Relaxed surfaces of SmHf2Rh3 (P4/mmm)

Miller indices refer to the conventional cell with roughly a = 3.2 Å, c = 10.5 Å. A slab's termination, or an adsorbate's site, needn't be the most stable one. Unless it was free, the lattice is the bulk crystal's, which may come from another functional.

A (110) slab (10 Hf, 15 Rh and 5 Sm atoms), relaxed in PBEsol:
30
Lattice="4.5669 0 0 0 10.4455 0 0 0 24.5938" pbc="T T F"
Sm 0 0 7.341
Hf 0 3.554 7.74
Hf 0 6.892 7.74
Rh 2.283 2.063 7.904
Rh 2.283 8.383 7.904
Rh 2.283 5.223 7.978
Sm 2.283 0 9.891
Rh 0 2.087 9.985
Hf 2.283 3.551 10.016
Hf 2.283 6.895 10.016
Rh 0 8.358 9.985
Rh 0 5.223 10.052
Sm 0 0 12.297
Rh 2.283 2.042 12.297
Hf 0 3.531 12.297
Rh 2.283 5.223 12.297
Hf 0 6.914 12.297
Rh 2.283 8.403 12.297
Rh 0 5.223 14.542
Rh 0 2.087 14.609
Hf 2.283 3.551 14.578
Hf 2.283 6.895 14.578
Rh 0 8.358 14.609
Sm 2.283 0 14.703
Rh 2.283 5.223 16.616
Rh 2.283 2.063 16.69
Rh 2.283 8.383 16.69
Hf 0 3.554 16.854
Hf 0 6.892 16.854
Sm 0 0 17.253

A (001) slab (4 Hf, 6 Rh and 2 Sm atoms), relaxed in PBEsol:
12
Lattice="4.5669 0 0 0 4.5669 0 0 0 25.9055" pbc="T T F"
Sm 0 0 8.09
Rh 2.283 0 9.834
Rh 0 2.283 9.834
Hf 2.283 2.283 11.21
Hf 0 0 11.371
Rh 2.283 0 12.953
Rh 0 2.283 12.953
Hf 2.283 2.283 14.534
Hf 0 0 14.696
Rh 2.283 0 16.072
Rh 0 2.283 16.072
Sm 2.283 2.283 17.815

A (103) slab (10 Hf, 15 Rh and 5 Sm atoms), relaxed in PBEsol:
30
Lattice="3.2293 0 0 0 14.2465 0 0 0 25.4534" pbc="T T F"
Sm 0 8.021 7.849
Hf 0 2.959 8.029
Rh 1.615 5.064 8.017
Hf 0 12.665 8.113
Rh 1.615 0.623 8.315
Rh 1.615 10.495 8.337
Rh 1.615 2.954 10.191
Sm 0 5.58 10.257
Hf 0 0.742 10.416
Hf 0 10.37 10.414
Rh 1.615 12.643 10.441
Rh 1.615 8.187 10.461
Rh 1.615 0.624 12.602
Sm 0 3.267 12.727
Hf 0 8.061 12.682
Rh 1.615 10.39 12.727
Hf 0 12.719 12.771
Rh 1.615 5.91 12.851
Hf 0 5.791 15.038
Rh 1.615 8.137 15.013
Hf 0 10.41 15.04
Rh 1.615 12.593 14.992
Sm 0 0.954 15.196
Rh 1.615 3.579 15.262
Rh 1.615 5.911 17.139
Rh 1.615 10.285 17.116
Hf 0 8.115 17.34
Rh 1.615 1.469 17.436
Hf 0 3.574 17.425
Sm 0 12.759 17.604

A (213) slab (16 Hf, 24 Rh and 8 Sm atoms), relaxed in PBEsol with the first 24 atoms held:
48
Lattice="7.2209 0 0 -1.4442 11.3084 0 0 0 25.0923" pbc="T T F"
Rh 6.499 5.559 10.398
Sm 4.333 3.32 10.545
Hf 1.444 7.159 10.516
Rh 3.61 8.974 10.545
Hf 5.777 10.789 10.574
Rh 2.166 1.08 10.692
Rh 3.61 6.113 11.732
Hf 4.333 0.034 11.908
Sm 1.444 3.873 11.879
Hf 5.777 7.712 11.85
Rh 0.722 9.527 11.879
Rh 6.499 1.633 12.026
Rh 0.722 6.666 13.066
Hf 1.444 0.587 13.242
Sm 5.777 4.426 13.213
Hf 2.888 8.265 13.184
Rh 5.055 10.081 13.213
Rh 3.61 2.187 13.36
Rh 5.055 7.219 14.4
Sm 2.888 4.98 14.547
Hf 0 8.819 14.518
Rh 2.166 10.634 14.547
Hf 5.777 1.141 14.576
Rh 0.722 2.74 14.694
Sm 3.117 1.885 7.733
Hf 0.057 5.937 7.99
Hf 4.347 9.583 8.039
Rh 5.112 4.376 8.1
Rh 2.17 7.862 8.155
Rh -0.688 11.294 8.208
Sm -0.075 2.58 8.967
Hf 4.223 6.511 9.116
Rh 2.036 4.773 9.169
Hf 1.368 10.112 9.194
Rh -0.871 8.323 9.263
Rh 4.939 0.447 9.353
Rh 2.281 7.852 15.739
Rh -0.573 11.284 15.829
Rh 5.185 3.526 15.923
Hf 4.408 9.495 15.899
Hf 2.997 1.788 15.976
Sm 0.075 5.72 16.126
Rh 5.051 0.438 16.938
Rh -0.756 8.313 16.885
Rh 2.109 3.923 16.993
Hf -0.057 2.363 17.103
Hf 1.43 10.025 17.054
Sm 4.103 6.415 17.359

A (215) slab (18 Hf, 27 Rh and 9 Sm atoms), relaxed in PBEsol:
54
Lattice="7.2209 0 0 0 12.6984 0 0 0 26.1106" pbc="T T F"
Rh 6.354 11.847 7.968
Sm 6.003 1.927 8.152
Hf 4.266 10.332 8.192
Rh 2.115 8.791 8.661
Hf 0.01 6.895 8.845
Rh 3.672 0.148 8.976
Hf 1.405 11.308 9.117
Sm 2.917 3.033 9.221
Rh 5.212 5.188 9.207
Rh 6.395 9.414 9.601
Hf 4.233 7.593 9.818
Rh 0.73 1.123 10.072
Rh 2.04 6.076 10.258
Hf 5.798 12.108 10.386
Sm 0.035 3.99 10.638
Rh 3.631 10.405 10.759
Rh 5.063 1.949 11.127
Hf 1.444 8.624 11.112
Rh 6.477 7.014 11.338
Hf 2.911 0.316 11.476
Sm 4.321 4.858 11.818
Rh 0.778 11.246 11.879
Rh 2.214 2.757 12.333
Hf 5.763 9.439 12.254
Rh 3.624 7.883 12.508
Hf 0.005 1.185 12.646
Sm 1.444 5.749 13.055
Rh 5.055 12.098 13.055
Hf 2.884 10.312 13.464
Rh 6.486 3.614 13.603
Rh 0.675 8.74 13.778
Hf 4.346 2.058 13.856
Rh 2.111 0.251 14.232
Sm 5.788 6.639 14.293
Hf 7.198 11.181 14.634
Rh 3.632 4.483 14.773
Hf 1.445 2.873 14.999
Rh 5.046 9.548 14.983
Rh 6.479 1.092 15.352
Sm 2.854 7.508 15.473
Hf 4.311 12.088 15.724
Rh 0.849 5.421 15.853
Rh 2.159 10.374 16.038
Hf 5.876 3.904 16.293
Rh 3.714 2.083 16.51
Rh 4.898 6.309 16.903
Sm 7.193 8.465 16.89
Hf 1.484 0.19 16.993
Rh 6.438 11.349 17.135
Hf 2.879 4.602 17.266
Rh 0.773 2.706 17.449
Hf 5.844 1.165 17.919
Sm 4.106 9.571 17.959
Rh 3.755 12.348 18.142

A (214) slab (36 Hf, 54 Rh and 18 Sm atoms), relaxed in PBEsol:
108
Lattice="12.2809 0 0 -3.3966 14.0366 0 0 0 26.8341" pbc="T T F"
Sm 8.369 13.744 7.648
Rh 9.687 1.55 8.33
Rh 7.606 8.708 8.319
Hf 7.373 3.199 8.378
Hf 5.629 10.368 8.359
Rh 5.275 4.946 8.693
Hf 2.931 6.62 8.706
Sm -2.014 9.617 8.716
Rh 3.499 12.044 8.709
Hf 1.162 13.624 8.738
Sm -0.091 2.902 8.849
Rh 0.935 8.343 8.947
Rh 2.39 1.114 8.968
Rh 7.798 11.609 9.331
Rh 9.428 4.461 9.398
Hf 7.432 6.283 9.378
Hf 5.624 13.357 9.451
Hf 4.461 2.649 9.746
Rh 5.101 8.013 9.695
Rh 6.792 1.032 9.767
Hf 2.884 9.705 9.808
Sm -0.362 6.042 9.865
Rh 2.397 4.433 9.991
Rh 0.755 11.427 10.031
Sm -1.818 12.776 10.177
Rh 11.389 0.475 10.551
Rh 9.57 7.554 10.636
Hf 9.231 2.204 10.741
Hf 7.47 9.237 10.727
Rh 5.302 10.924 10.942
Rh 6.945 3.862 10.95
Hf 4.66 5.562 11.107
Rh 4.283 0.295 11.227
Rh 2.605 7.318 11.196
Hf 2.957 12.607 11.161
Sm -0.057 8.91 11.485
Sm 1.686 1.805 11.566
Rh 11.357 3.467 11.789
Rh 9.612 10.471 11.81
Hf 9.197 5.18 11.92
Hf 7.53 12.229 11.949
Rh 6.966 6.824 12.122
Rh 5.312 13.892 12.175
Hf 4.706 8.563 12.338
Hf 6.387 1.563 12.371
Rh 4.299 3.241 12.419
Rh 2.674 10.278 12.451
Sm 1.561 4.93 12.623
Sm -0.007 11.886 12.805
Rh -0.987 6.425 13.031
Rh -2.642 13.446 13.101
Hf 10.991 1.169 13.204
Hf 9.24 8.179 13.198
Rh 8.688 2.845 13.417
Rh 6.99 9.864 13.417
Hf 6.385 4.521 13.63
Hf 4.74 11.548 13.636
Rh 4.34 6.281 13.733
Rh 2.685 13.302 13.803
Sm 1.706 7.841 14.029
Sm 3.534 0.76 14.211
Rh 0.796 2.449 14.415
Rh -0.975 9.449 14.383
Hf 10.989 4.127 14.463
Hf 9.273 11.164 14.496
Rh 8.667 5.835 14.659
Rh 7.013 12.903 14.712
Hf 8.179 0.511 14.914
Hf 6.45 7.498 14.885
Rh 6.018 2.224 15.045
Rh 4.367 9.256 15.024
Sm 3.409 3.885 15.268
Sm 1.755 10.817 15.349
Rh 0.811 5.395 15.607
Rh -0.907 12.409 15.638
Hf 0.435 0.128 15.727
Hf -1.259 7.12 15.673
Rh 10.431 1.828 15.884
Rh 8.677 8.803 15.892
Hf 8.145 3.486 16.093
Hf 6.509 10.49 16.107
Rh 4.409 12.173 16.198
Rh 5.987 5.216 16.283
Sm 3.516 6.951 16.657
Rh 2.697 1.257 16.843
Rh 0.943 8.3 16.803
Hf -1.185 10.022 17.026
Sm 2.06 13.685 16.969
Hf 0.633 3.041 17.089
Rh 10.584 4.659 17.067
Rh 8.878 11.714 17.139
Rh 7.948 1.23 17.436
Hf 8.355 6.37 17.383
Rh 6.181 8.118 17.503
Hf 6.548 13.444 17.456
Rh 2.705 4.577 17.866
Rh 0.763 11.384 17.887
Sm 5.185 2.788 17.985
Rh -0.18 0.744 18.141
Hf 0.536 6.103 18.096
Rh -1.801 7.683 18.125
Sm 3.712 10.111 18.118
Hf -1.233 13.107 18.128
Hf 10.003 2.492 18.456
Rh 7.689 4.14 18.504
Hf 8.35 9.359 18.475
Rh 6.373 11.019 18.515
Sm 5.61 5.983 19.187

A (214) slab (18 Hf, 27 Rh and 9 Sm atoms), relaxed in PBEsol with the first 18 atoms held:
54
Lattice="7.2209 0 0 2.8883 11.9364 0 0 0 26.4375" pbc="T T F"
Sm 5.777 2.097 11.521
Rh 6.499 11.824 11.918
Hf 4.333 10.221 11.979
Rh 2.166 8.414 12.153
Hf 7.221 6.607 12.327
Rh 5.055 5.005 12.389
Sm 2.888 2.796 12.785
Rh 0.722 0.586 13.182
Hf 8.665 10.92 13.243
Rh 6.499 9.113 13.417
Hf 4.333 7.306 13.591
Rh 2.166 5.704 13.652
Sm 7.221 3.495 14.049
Rh 5.055 1.285 14.446
Hf 5.777 11.619 14.507
Rh 3.61 9.812 14.681
Rh 6.499 6.403 14.916
Hf 8.665 8.005 14.855
Sm 3.022 11.468 7.695
Rh 7.95 9.809 8.319
Hf 5.803 8.015 8.36
Hf 1.477 4.347 8.694
Rh 3.627 6.298 8.651
Sm 4.287 0.587 8.788
Rh 6.662 2.64 8.933
Hf 2.804 8.648 9.426
Rh 4.962 10.346 9.376
Hf 5.703 5.032 9.709
Rh 7.811 6.905 9.703
Rh 3.51 3.434 10.022
Sm 1.463 1.296 10.289
Rh 9.408 11.192 10.569
Hf 7.23 9.538 10.718
Rh 5.092 7.751 10.909
Hf 2.904 5.872 11.072
Rh 7.934 4.288 11.159
Sm 4.324 4.241 15.317
Rh 2.167 2.042 15.629
Hf 7.224 0.415 15.747
Rh 7.942 10.503 15.887
Hf 5.774 8.754 16.078
Rh 3.635 7.074 16.152
Rh 6.626 2.904 16.826
Sm 1.454 5.144 16.854
Hf 4.439 1.223 17.065
Rh 5.162 11.368 17.147
Rh 7.895 7.943 17.398
Hf 2.937 9.444 17.412
Rh 3.498 3.447 17.846
Hf 1.402 1.888 18.114
Sm 5.45 5.922 18.08
Rh 9.422 11.88 18.155
Rh 5.192 8.735 18.501
Hf 7.266 10.296 18.462

A (112) slab (10 Hf, 15 Rh and 5 Sm atoms), relaxed in PBEsol:
30
Lattice="4.5669 0 0 0 11.4002 0 0 0 26.3106" pbc="T T F"
Rh 0 1.343 7.97
Hf 2.283 2.573 8.42
Sm 0 10.068 8.683
Rh 0 3.997 9.267
Hf 2.283 5.548 9.693
Rh 2.283 0.154 9.758
Hf 0 1.572 10.444
Rh 0 6.861 10.407
Sm 2.283 8.722 10.936
Rh 2.283 3.02 11.113
Rh 0 10.567 11.719
Hf 0 4.569 11.802
Hf 2.283 0.502 12.432
Rh 2.283 5.811 12.401
Rh 0 2.041 13.155
Sm 0 7.741 13.155
Hf 2.283 3.58 13.879
Rh 2.283 9.671 13.91
Hf 0 10.914 14.509
Rh 0 4.916 14.592
Rh 2.283 1.063 15.197
Sm 2.283 6.761 15.375
Hf 0 2.51 15.867
Rh 0 8.622 15.903
Rh 2.283 3.929 16.553
Hf 2.283 9.935 16.618
Rh 0 0.085 17.043
Sm 0 5.415 17.627
Hf 2.283 1.51 17.89
Rh 0 2.74 18.34

A (322) slab (24 Hf, 36 Rh and 12 Sm atoms), relaxed in PBEsol with the first 27 atoms held:
72
Lattice="10.9333 0 0 2.8614 11.2862 0 0 0 25.8932" pbc="T T F"
Hf 6.581 2.027 11.101
Rh 5.467 4.62 11.261
Hf 4.352 7.212 11.421
Rh 3.461 9.748 11.62
Sm 9.979 1.166 11.702
Rh 8.426 3.87 11.785
Hf 7.535 6.405 11.984
Rh 6.42 8.998 12.144
Hf 2.445 0.304 12.304
Rh 1.553 2.84 12.503
Sm 10.933 5.544 12.585
Rh 9.38 8.248 12.667
Hf 8.489 10.784 12.867
Rh 4.513 2.09 13.027
Hf 3.398 4.682 13.186
Rh 2.507 7.218 13.386
Sm 11.887 9.922 13.468
Rh 7.472 1.339 13.55
Hf 6.581 3.875 13.749
Rh 5.467 6.468 13.909
Hf 4.352 9.06 14.069
Rh 0.6 0.31 14.268
Sm 9.979 3.014 14.351
Rh 8.426 5.718 14.433
Hf 7.535 8.253 14.632
Rh 6.42 10.846 14.792
Hf 2.445 2.152 14.952
Hf 3.5 1.092 8.048
Sm 12.16 6.382 8
Rh 7.425 10.022 8.034
Rh 2.551 3.757 8.294
Hf 6.667 0.229 8.509
Rh 10.633 9.125 8.611
Sm 12.999 10.728 8.705
Hf 4.454 5.403 8.796
Rh 5.437 2.753 8.856
Rh 3.328 7.87 9.131
Hf 7.629 4.574 9.325
Rh 8.476 1.986 9.365
Sm 10.978 3.513 9.585
Hf 5.332 9.64 9.57
Rh 6.417 7.05 9.695
Rh 1.6 0.881 9.882
Rh 9.578 6.23 10.108
Hf 8.541 8.804 10.114
Rh 4.519 0.212 10.433
Hf 3.387 2.871 10.558
Rh 2.413 5.407 10.715
Sm 11.936 8.156 10.822
Rh 10.356 10.773 10.954
Rh 1.557 4.698 15.095
Sm 10.884 7.312 15.227
Rh 9.465 10.052 15.345
Hf 5.63 1.298 15.467
Rh 4.501 4.045 15.779
Rh 13.256 9.234 15.945
Hf 3.347 6.668 15.958
Rh 7.4 3.302 16.185
Rh 5.469 8.394 16.334
Hf 6.547 5.83 16.425
Sm 8.987 0.657 16.463
Rh 0.563 2.218 16.69
Hf 4.258 10.886 16.723
Rh 8.535 7.589 16.926
Rh 3.587 1.465 17.219
Sm 9.792 4.742 17.344
Hf 7.416 10.066 17.258
Rh 12.171 6.356 17.436
Hf 2.301 3.956 17.508
Rh 6.484 0.416 17.748
Hf 5.611 2.901 18.013
Sm 10.652 9.068 18.058

A (322) slab (24 Hf, 36 Rh and 12 Sm atoms), relaxed in PBEsol with the first 29 atoms held:
72
Lattice="10.9333 0 0 2.8614 11.2862 0 0 0 25.8537" pbc="T T F"
Rh 3.461 7.9 10.897
Sm 12.841 10.604 10.979
Rh 8.426 2.022 11.062
Hf 7.535 4.558 11.261
Rh 6.42 7.15 11.421
Hf 5.306 9.742 11.581
Rh 1.553 0.992 11.78
Sm 10.933 3.696 11.862
Rh 9.38 6.4 11.944
Hf 8.489 8.936 12.144
Rh 4.513 0.242 12.304
Hf 3.398 2.834 12.463
Rh 2.507 5.37 12.663
Sm 11.887 8.074 12.745
Rh 10.334 10.778 12.827
Hf 6.581 2.027 13.027
Rh 5.467 4.62 13.186
Hf 4.352 7.212 13.346
Rh 3.461 9.748 13.546
Sm 9.979 1.166 13.628
Rh 8.426 3.87 13.71
Hf 7.535 6.405 13.909
Rh 6.42 8.998 14.069
Hf 2.445 0.304 14.229
Rh 1.553 2.84 14.428
Sm 10.933 5.544 14.511
Rh 9.38 8.248 14.593
Hf 8.489 10.784 14.792
Rh 4.513 2.09 14.952
Hf 9.386 9.88 7.897
Sm 13.123 8.95 8.102
Rh 5.554 1.108 8.211
Hf 4.442 3.575 8.194
Rh 3.534 6.243 8.447
Rh 8.478 0.076 8.638
Hf 7.605 2.715 8.624
Sm 11.055 1.893 8.884
Hf 5.415 7.924 8.936
Rh 6.383 5.237 9.006
Rh 4.303 10.387 9.303
Rh 9.44 4.423 9.511
Hf 8.543 6.98 9.473
Hf 3.394 0.887 9.702
Sm 11.939 6.056 9.694
Rh 7.466 9.593 9.736
Rh 2.524 3.4 10.024
Rh 10.381 8.824 10.046
Hf 6.585 0.203 10.442
Rh 5.44 2.783 10.585
Hf 4.339 5.383 10.717
Hf 3.435 4.655 15.08
Rh 2.449 7.224 15.226
Sm 11.835 9.857 15.381
Rh 7.536 1.339 15.487
Hf 6.586 3.967 15.811
Rh 5.397 6.595 15.769
Rh 0.376 0.452 16.099
Hf 4.305 9.196 16.082
Rh 8.514 5.854 16.211
Rh 6.416 10.88 16.483
Sm 9.928 3.155 16.579
Hf 7.479 8.28 16.572
Rh 1.537 4.781 16.837
Hf 2.345 2.115 16.873
Rh 9.469 10.053 17.068
Rh 4.399 3.763 17.318
Hf 5.511 1.27 17.392
Sm 10.782 7.279 17.486
Hf 3.334 6.477 17.592
Rh 13.168 8.826 17.581
Rh 7.499 2.752 17.92
Sm 8.752 0.27 18.207

A (104) slab (24 Hf, 36 Rh and 12 Sm atoms), relaxed in PBEsol with the first 26 atoms held:
72
Lattice="6.4585 0 0 0 16.612 0 0 0 27.6432" pbc="T T F"
Sm 0 11.59 11.791
Sm 3.229 11.59 11.791
Rh 1.615 14.182 12.428
Rh 4.844 14.182 12.428
Hf 0 16.338 12.527
Hf 3.229 16.338 12.527
Rh 1.615 2.029 12.806
Rh 4.844 2.029 12.806
Hf 0 4.331 13.086
Hf 3.229 4.331 13.086
Rh 1.615 6.487 13.184
Rh 4.844 6.487 13.184
Sm 0 9.079 13.822
Sm 3.229 9.079 13.822
Rh 1.615 11.671 14.459
Rh 4.844 11.671 14.459
Hf 0 13.827 14.557
Hf 3.229 13.827 14.557
Rh 1.615 16.13 14.837
Rh 4.844 16.13 14.837
Hf 0 1.82 15.117
Hf 3.229 1.82 15.117
Rh 1.615 3.976 15.215
Rh 4.844 3.976 15.215
Sm 0 6.568 15.852
Sm 3.229 6.568 15.852
Sm 0 0.546 7.866
Rh 1.556 2.83 8.471
Rh 4.902 2.83 8.471
Hf 3.229 4.926 8.526
Hf 0 4.96 8.529
Rh 1.624 7.096 8.988
Rh 4.834 7.096 8.988
Hf 0 9.446 9.087
Hf 3.229 9.426 9.08
Rh 1.647 11.51 9.47
Rh 4.812 11.51 9.47
Sm 3.229 14.379 9.615
Sm 0 14.062 9.77
Rh 1.528 0.045 10.354
Rh 4.93 0.045 10.354
Hf 3.229 2.177 10.389
Hf 0 2.332 10.557
Rh 1.646 4.551 10.798
Rh 4.812 4.551 10.798
Hf 0 6.89 11.089
Hf 3.229 6.894 11.093
Rh 1.611 9.069 11.218
Rh 4.847 9.069 11.218
Rh 1.618 9.089 16.426
Rh 4.84 9.089 16.426
Hf 0 11.264 16.551
Hf 3.229 11.268 16.554
Rh 1.583 13.607 16.846
Rh 4.875 13.607 16.846
Hf 3.229 15.826 17.086
Rh 1.701 1.501 17.289
Rh 4.758 1.501 17.289
Hf 0 15.981 17.254
Sm 3.229 4.096 17.873
Sm 0 3.78 18.028
Rh 1.582 6.648 18.173
Rh 4.876 6.648 18.173
Hf 0 8.732 18.563
Hf 3.229 8.712 18.556
Rh 1.605 11.062 18.655
Rh 4.853 11.062 18.655
Hf 0 13.232 19.117
Hf 3.229 13.199 19.114
Rh 1.673 15.328 19.172
Rh 4.786 15.328 19.172
Sm 3.229 1 19.777

A (212) slab (32 Hf, 48 Rh and 16 Sm atoms), relaxed in PBEsol with the first 34 atoms held:
96
Lattice="10.9333 0 0 -1.9076 14.3152 0 0 0 26.5955" pbc="T T F"
Hf 7.535 5.375 11.462
Hf 6.581 12.532 11.462
Rh 9.38 3.435 11.776
Rh 8.426 10.593 11.776
Sm 0.954 1.584 11.906
Sm 0 8.742 11.906
Rh 2.507 6.89 12.035
Rh 1.553 14.048 12.035
Hf 4.352 4.951 12.35
Hf 3.398 12.108 12.35
Rh 6.42 3.041 12.602
Rh 5.467 10.199 12.602
Hf 8.489 1.131 12.854
Hf 7.535 8.289 12.854
Rh 9.38 6.349 13.168
Rh 8.426 13.507 13.168
Sm 0.954 4.498 13.298
Sm 0 11.656 13.298
Rh 3.461 2.647 13.427
Rh 2.507 9.804 13.427
Hf 5.306 0.707 13.742
Hf 4.352 7.865 13.742
Rh 6.42 5.955 13.994
Rh 5.467 13.112 13.994
Hf 8.489 4.045 14.246
Hf 7.535 11.203 14.246
Rh 10.334 2.106 14.56
Rh 9.38 9.263 14.56
Sm 1.908 0.254 14.69
Sm 0.954 7.412 14.69
Rh 3.461 5.561 14.819
Rh 2.507 12.718 14.819
Hf 5.306 3.621 15.134
Hf 4.352 10.779 15.134
Sm -1.506 13.847 7.507
Rh 1.544 4.991 8.203
Hf 3.3 3.19 8.336
Hf 2.457 10.449 8.317
Rh 0.456 12.097 8.313
Rh 5.434 1.387 8.735
Rh 4.525 8.552 8.742
Hf 6.473 6.684 8.815
Sm -1.084 9.798 8.761
Hf 5.538 13.802 8.781
Sm -0.211 2.828 8.92
Rh 7.611 12.135 9.121
Rh 8.381 4.771 9.178
Rh 2.191 1.06 9.371
Rh 1.491 8.366 9.445
Hf 3.304 6.299 9.512
Hf 2.305 13.492 9.491
Rh 5.327 4.453 9.882
Hf 6.536 9.737 9.939
Rh 4.423 11.631 9.891
Hf 7.437 2.498 10.008
Sm -0.165 5.968 10.221
Rh 9.337 0.603 10.297
Rh 8.324 7.804 10.368
Sm -1.018 12.862 10.586
Rh 2.394 3.928 10.697
Rh 1.537 11.093 10.743
Hf 4.335 2.013 10.976
Hf 3.439 9.184 10.996
Rh 6.477 0.106 11.246
Rh 5.504 7.26 11.241
Rh 7.318 1.732 15.35
Rh 6.383 8.893 15.354
Hf 8.448 6.969 15.599
Hf 7.552 14.14 15.62
Rh -0.583 5.06 15.853
Rh -1.44 12.226 15.899
Sm 1.971 3.292 16.009
Rh 3.563 8.349 16.228
Rh 4.457 1.235 16.298
Sm 1.119 10.186 16.374
Hf 4.45 13.656 16.587
Rh 7.464 4.523 16.704
Hf 5.351 6.416 16.657
Rh 6.56 11.7 16.713
Hf 9.582 2.662 17.104
Hf 8.583 9.855 17.083
Rh 0.671 0.778 17.225
Rh -0.537 7.787 17.15
Rh 3.506 11.383 17.418
Rh 4.276 4.018 17.475
Sm 1.165 13.325 17.676
Hf 6.35 2.351 17.814
Sm 2.038 6.356 17.834
Hf 5.414 9.47 17.78
Rh 8.361 0.452 17.861
Rh 7.362 7.602 17.854
Rh 0.498 4.056 18.283
Hf 9.43 5.705 18.278
Hf 8.587 12.963 18.259
Rh -0.59 11.163 18.393
Sm 2.46 2.306 19.089
